Relaxed point defects in Ti3WC4 (P63/mmc)

Each is one defect in a periodic cell, named by the atoms that it adds and removes. Nearby atoms may have rearranged, and its site needn't be the most stable one. Unless it was free, the lattice is the bulk crystal's, which may come from another functional.

Cu in place of one Ti atom (C72CuTi53W18), relaxed in PBEsol:
144
Lattice="-9.0655 0 0 4.5328 -7.851 0 0 0 20.0723" pbc="T T T"
Ti -4.527 -7.848 0.013
Ti -1.512 -7.847 0.013
Ti 1.513 -7.849 0.016
Ti -6.042 -5.233 0.012
Ti -3.019 -5.237 0.013
Ti 0.002 -5.233 0.013
Ti -7.553 -2.616 0.012
Ti -4.532 -2.616 0.015
Ti -1.508 -2.616 0.016
C -4.568 -6.084 1.213
C -1.47 -6.083 1.213
C -7.553 -0.914 1.213
C 1.513 -6.108 1.251
C -6.04 -3.487 1.251
C -3.02 -3.497 1.259
C 0 -3.487 1.251
C -4.539 -0.867 1.259
C -1.502 -0.867 1.259
Cu -3.019 -6.977 2.236
Ti -0.026 -6.974 2.504
Ti 3.051 -6.975 2.506
Ti -4.52 -4.386 2.506
Ti -1.519 -4.386 2.504
Ti 1.513 -4.361 2.507
Ti -6.059 -1.722 2.506
Ti -3.02 -1.744 2.517
Ti 0.018 -1.721 2.506
C -6.035 -5.237 3.747
C -0.006 -5.237 3.747
C -7.553 -2.608 3.747
C -4.515 -7.841 3.768
C -1.528 -7.84 3.767
C 1.512 -7.847 3.753
C -3.02 -5.254 3.767
C -4.534 -2.618 3.753
C -1.507 -2.618 3.753
W -4.531 -6.106 5.019
W -1.51 -6.106 5.019
W 1.512 -6.104 5.021
W -6.044 -3.489 5.02
W -3.021 -3.48 5.031
W 0.003 -3.49 5.021
W -7.553 -0.871 5.019
W -4.524 -0.876 5.031
W -1.518 -0.876 5.032
C -6.04 -5.234 6.293
C -3.021 -5.227 6.289
C -0.001 -5.235 6.293
C -7.553 -2.614 6.293
C -4.531 -2.616 6.298
C -1.51 -2.616 6.298
C -6.037 -0.002 6.289
C -3.021 0 6.298
C -0.004 -0.002 6.289
Ti -3.021 -6.978 7.531
Ti 0.002 -6.977 7.539
Ti 3.022 -6.977 7.539
Ti -4.532 -4.36 7.539
Ti -1.509 -4.36 7.539
Ti 1.512 -4.361 7.541
Ti -6.042 -1.745 7.539
Ti -3.021 -1.744 7.541
Ti 0.002 -1.745 7.539
C -4.531 -6.106 8.789
C -1.51 -6.106 8.789
C 1.512 -6.105 8.789
C -6.043 -3.489 8.789
C -3.02 -3.489 8.79
C 0.002 -3.489 8.789
C -7.553 -0.871 8.789
C -4.531 -0.871 8.79
C -1.509 -0.871 8.79
Ti 1.513 -7.85 10.036
Ti -4.531 -7.85 10.033
Ti -1.51 -7.85 10.033
Ti -6.042 -5.233 10.035
Ti -3.02 -5.234 10.033
Ti 0.001 -5.233 10.035
Ti -7.553 -2.616 10.035
Ti -4.531 -2.616 10.036
Ti -1.509 -2.616 10.036
C -3.02 -6.978 11.285
C 0.002 -6.977 11.285
C 3.024 -6.977 11.285
C -4.531 -4.361 11.285
C -1.509 -4.361 11.285
C 1.513 -4.361 11.285
C -6.042 -1.744 11.285
C -3.02 -1.744 11.285
C 0.002 -1.744 11.285
Ti -4.531 -6.105 12.532
Ti -1.509 -6.105 12.533
Ti 1.513 -6.105 12.534
Ti -6.042 -3.488 12.533
Ti -3.02 -3.489 12.533
Ti 0.002 -3.488 12.534
Ti -7.553 -0.871 12.532
Ti -4.531 -0.871 12.533
Ti -1.509 -0.871 12.533
C 1.513 -7.85 13.781
C -4.531 -7.85 13.781
C -1.509 -7.85 13.781
C -6.042 -5.233 13.782
C -3.02 -5.233 13.781
C 0.002 -5.233 13.782
C -7.553 -2.616 13.782
C -4.531 -2.616 13.781
C -1.509 -2.616 13.781
W -3.02 -6.978 15.053
W 0.002 -6.978 15.053
W 3.024 -6.978 15.053
W -4.53 -4.36 15.052
W -1.509 -4.36 15.053
W 1.513 -4.361 15.055
W -6.041 -1.743 15.052
W -3.02 -1.744 15.051
W 0.002 -1.743 15.053
C -4.531 -7.85 16.328
C -1.508 -7.85 16.328
C -6.041 -5.233 16.329
C -3.02 -5.232 16.328
C 0.002 -5.233 16.329
C -7.553 -2.616 16.329
C -4.53 -2.615 16.327
C -1.51 -2.615 16.327
C -3.02 0 16.327
Ti -4.532 -6.104 17.58
Ti -1.507 -6.104 17.58
Ti 1.513 -6.109 17.58
Ti -6.038 -3.486 17.58
Ti -3.02 -3.489 17.587
Ti -0.001 -3.486 17.58
Ti -7.553 -0.873 17.58
Ti -4.531 -0.871 17.587
Ti -1.508 -0.871 17.587
C -3.02 -6.978 18.832
C 0.005 -6.979 18.82
C 3.021 -6.979 18.821
C -4.531 -4.357 18.821
C -1.509 -4.357 18.82
C 1.513 -4.36 18.821
C -6.039 -1.745 18.821
C -3.02 -1.744 18.83
C -0.001 -1.745 18.821

Cu in place of one W atom (C72CuTi54W17), relaxed in PBEsol:
144
Lattice="-9.0655 0 0 4.5328 -7.851 0 0 0 20.0723" pbc="T T T"
Ti -4.534 -7.847 0.009
Ti -1.515 -7.846 0.008
Ti 1.514 -7.846 0.005
Ti -6.043 -5.233 0.006
Ti -3.025 -5.232 0.009
Ti -4.534 -2.619 0.005
C -0.001 -3.487 1.242
C -4.534 -6.103 1.272
C -1.511 -6.102 1.252
C 1.51 -6.104 1.25
C -6.044 -3.487 1.25
C -3.021 -3.49 1.253
C -7.557 -0.871 1.251
C -4.533 -0.87 1.253
C -1.508 -0.87 1.253
Ti -3.028 -6.973 2.522
Ti 0.003 -6.974 2.482
Ti 3.022 -6.958 2.522
Ti -4.549 -4.369 2.523
Ti -1.506 -4.354 2.473
Ti 1.498 -4.352 2.479
Ti -6.044 -1.747 2.482
Ti -3.021 -1.743 2.479
Ti -0.003 -1.749 2.473
C 1.517 -7.849 3.748
C 0.004 -5.228 3.729
C -4.53 -2.621 3.748
C -1.506 -2.618 3.731
C 1.509 -2.62 3.729
C -6.041 0 3.749
C -2.985 -5.224 3.765
C 2.998 -5.218 3.75
C 0.012 -0.034 3.765
Cu -4.3 -6.239 5.018
W -1.471 -6.099 5.019
W 1.508 -6.101 5.019
W -6.048 -3.487 5.019
W -3.006 -3.471 5.019
W 0.005 -3.49 5.019
W -7.539 -0.908 5.019
W -4.528 -0.873 5.019
W -1.517 -0.892 5.019
C 1.517 -7.849 6.29
C -2.985 -5.224 6.272
C 0.003 -5.228 6.308
C 2.997 -5.218 6.288
C -4.53 -2.621 6.29
C -1.506 -2.618 6.306
C 1.509 -2.62 6.308
C -6.041 0.001 6.289
C 0.011 -0.034 6.272
Ti -3.028 -6.973 7.515
Ti 3.022 -6.958 7.515
Ti -4.549 -4.369 7.515
Ti 0.003 -6.974 7.556
Ti -1.507 -4.354 7.564
Ti 1.498 -4.352 7.558
Ti -6.044 -1.747 7.556
Ti -3.021 -1.743 7.558
Ti -0.003 -1.749 7.564
C -4.534 -6.103 8.765
C -1.511 -6.102 8.786
C 1.51 -6.104 8.787
C -6.044 -3.487 8.787
C -3.021 -3.49 8.785
C -0.001 -3.487 8.795
C -7.557 -0.871 8.786
C -4.533 -0.87 8.784
C -1.508 -0.87 8.785
Ti -1.516 -7.846 10.03
Ti 1.514 -7.846 10.033
Ti 4.531 -7.846 10.028
Ti -6.043 -5.232 10.031
Ti -3.025 -5.232 10.028
Ti 0 -5.236 10.043
Ti -7.552 -2.613 10.043
Ti -4.534 -2.619 10.032
Ti -1.517 -2.611 10.046
C -3.024 -6.975 11.28
C -0.001 -6.977 11.285
C 3.022 -6.975 11.28
C -4.534 -4.361 11.28
C -1.514 -4.36 11.287
C 1.512 -4.36 11.286
C -6.044 -1.742 11.285
C -3.023 -1.742 11.285
C -0.001 -1.74 11.287
Ti -4.533 -6.104 12.527
Ti -1.512 -6.105 12.527
Ti 1.511 -6.104 12.529
Ti -6.044 -3.487 12.529
Ti -3.023 -3.488 12.529
Ti -0.001 -3.487 12.531
Ti -7.554 -0.869 12.527
Ti -4.533 -0.87 12.523
Ti -1.511 -0.869 12.529
C -1.512 -7.848 13.782
C 1.51 -7.848 13.782
C 4.532 -7.848 13.781
C -3.024 -5.232 13.781
C -0.001 -5.232 13.782
C 3.021 -5.232 13.781
C -7.555 -2.614 13.782
C -4.534 -2.614 13.782
C -1.513 -2.614 13.782
W -3.023 -6.976 15.055
W -0.001 -6.976 15.055
W 3.021 -6.976 15.055
W -4.534 -4.36 15.055
W -1.513 -4.359 15.055
W 1.51 -4.359 15.055
W -6.045 -1.742 15.055
W -3.023 -1.742 15.055
W -0.001 -1.742 15.055
C -1.512 -7.848 16.328
C 1.51 -7.848 16.328
C 4.532 -7.848 16.329
C -3.024 -5.232 16.329
C -0.001 -5.232 16.328
C 3.021 -5.232 16.329
C -7.555 -2.614 16.328
C -4.534 -2.614 16.328
C -1.513 -2.614 16.328
Ti -4.533 -6.105 17.583
Ti -1.512 -6.105 17.583
Ti 1.511 -6.105 17.581
Ti -6.044 -3.487 17.581
Ti -3.023 -3.488 17.581
Ti -0.001 -3.487 17.579
Ti -7.554 -0.87 17.583
Ti -4.533 -0.87 17.586
Ti -1.511 -0.869 17.581
C -3.024 -6.975 18.83
C -0.001 -6.977 18.825
C 3.022 -6.975 18.829
C -4.534 -4.361 18.829
C -1.513 -4.36 18.823
C 1.512 -4.36 18.823
C -6.044 -1.742 18.824
C -3.023 -1.742 18.825
C -0.001 -1.741 18.823
Ti 0 -5.236 20.067
Ti -7.551 -2.613 20.067
Ti -1.517 -2.612 20.064

Cu in place of one C atom (C71CuTi54W18), relaxed in PBEsol:
144
Lattice="-9.0655 0 0 4.5328 -7.851 0 0 0 20.0723" pbc="T T T"
Ti -1.52 -7.846 -0.002
Ti 1.52 -7.846 -0.002
Ti 0 -5.239 0.001
Ti -7.551 -2.615 0.001
Ti -4.533 -2.627 -0.002
Ti -1.515 -2.615 0.001
Cu -4.533 -6.106 1.234
C -1.51 -6.106 1.249
C 1.51 -6.106 1.249
C -6.045 -3.488 1.249
C -3.021 -3.488 1.249
C -7.554 -0.874 1.249
C -4.533 -0.872 1.247
C -1.511 -0.874 1.249
C 0 -3.489 1.251
Ti 0 -6.97 2.479
Ti -1.517 -4.365 2.487
Ti 1.517 -4.365 2.487
Ti -6.051 -1.749 2.479
Ti -3.014 -1.749 2.479
Ti 0 -1.738 2.487
Ti -2.895 -7.052 2.62
Ti 2.895 -7.052 2.62
Ti -4.533 -4.215 2.62
C -3.017 -5.231 3.758
C 0 -5.227 3.754
C 3.017 -5.231 3.758
C -4.533 -2.593 3.779
C -1.505 -2.62 3.754
C 1.505 -2.62 3.754
C -6.023 -0.012 3.779
C -3.043 -0.012 3.779
C 0 -0.006 3.758
W -4.533 -6.106 5.024
W -1.505 -6.1 5.042
W 1.505 -6.1 5.042
W -6.052 -3.487 5.042
W -3.014 -3.487 5.042
W 0 -3.489 5.03
W -7.557 -0.881 5.042
W -4.533 -0.872 5.047
W -1.509 -0.881 5.042
C -3.02 -5.233 6.305
C 0 -5.227 6.308
C 3.02 -5.233 6.305
C -4.533 -2.618 6.312
C -1.505 -2.62 6.308
C 1.505 -2.62 6.308
C -6.045 0.001 6.312
C -3.021 0.001 6.312
C 0 -0.002 6.305
Ti -3.022 -6.978 7.556
Ti 0 -6.979 7.558
Ti 3.022 -6.978 7.556
Ti -4.533 -4.362 7.556
Ti -1.511 -4.362 7.559
Ti 1.511 -4.362 7.559
Ti -6.044 -1.745 7.558
Ti -3.022 -1.745 7.558
Ti 0 -1.745 7.559
C -4.533 -6.106 8.796
C -1.511 -6.106 8.796
C 1.511 -6.106 8.796
C -6.043 -3.49 8.796
C -3.022 -3.49 8.796
C 0 -3.489 8.797
C -7.555 -0.872 8.796
C -4.533 -0.872 8.798
C -1.511 -0.872 8.796
Ti -3.022 -5.234 10.041
Ti 0 -5.234 10.042
Ti 3.022 -5.234 10.041
Ti -4.533 -2.616 10.042
Ti -1.511 -2.617 10.042
Ti 1.511 -2.617 10.042
Ti -6.043 0 10.042
Ti -3.023 0 10.042
Ti 0 0 10.041
C -3.022 -6.979 11.285
C 0 -6.979 11.287
C 3.022 -6.979 11.285
C -4.533 -4.362 11.285
C -1.51 -4.361 11.286
C 1.51 -4.361 11.286
C -6.044 -1.745 11.287
C -3.022 -1.745 11.287
C 0 -1.745 11.286
Ti -4.533 -6.106 12.523
Ti -1.511 -6.107 12.525
Ti 1.511 -6.107 12.525
Ti -6.043 -3.489 12.525
Ti -3.022 -3.489 12.525
Ti 0 -3.489 12.525
Ti -7.554 -0.872 12.525
Ti -4.533 -0.872 12.53
Ti -1.511 -0.872 12.525
C -1.512 -7.85 13.776
C 1.512 -7.85 13.776
C -3.022 -5.234 13.772
C 0 -5.235 13.773
C 3.022 -5.234 13.772
C -7.553 -2.616 13.773
C -4.533 -2.619 13.776
C -1.512 -2.616 13.773
C 0 0 13.772
W -3.024 -6.977 15.041
W 0 -6.979 15.048
W 3.024 -6.977 15.041
W -4.533 -4.364 15.041
W -1.512 -4.362 15.044
W 1.512 -4.362 15.044
W -6.044 -1.745 15.048
W -3.022 -1.745 15.048
W 0 -1.743 15.044
C -4.533 -7.848 16.311
C -6.042 -5.235 16.311
C -3.024 -5.235 16.311
C 0 -5.235 16.309
C -4.533 -2.616 16.317
C -1.511 -2.617 16.309
C 1.511 -2.617 16.309
C -6.043 0 16.317
C -3.022 0 16.317
Ti -1.5 -6.116 17.546
Ti 1.5 -6.116 17.546
Ti -6.041 -3.475 17.546
Ti -3.025 -3.475 17.546
Ti 0 -3.489 17.541
Ti -7.54 -0.877 17.546
Ti -1.525 -0.877 17.546
Ti -4.533 -6.106 17.583
Ti -4.533 -0.872 17.59
C -3.022 -6.978 18.812
C 0 -6.984 18.809
C 3.022 -6.978 18.812
C -4.533 -4.362 18.812
C -1.495 -4.353 18.791
C 1.495 -4.353 18.791
C 0 -1.763 18.791
C -6.039 -1.742 18.809
C -3.026 -1.742 18.809
Ti -2.89 -5.158 19.95
Ti 2.89 -5.158 19.95
Ti 0 -0.152 19.95
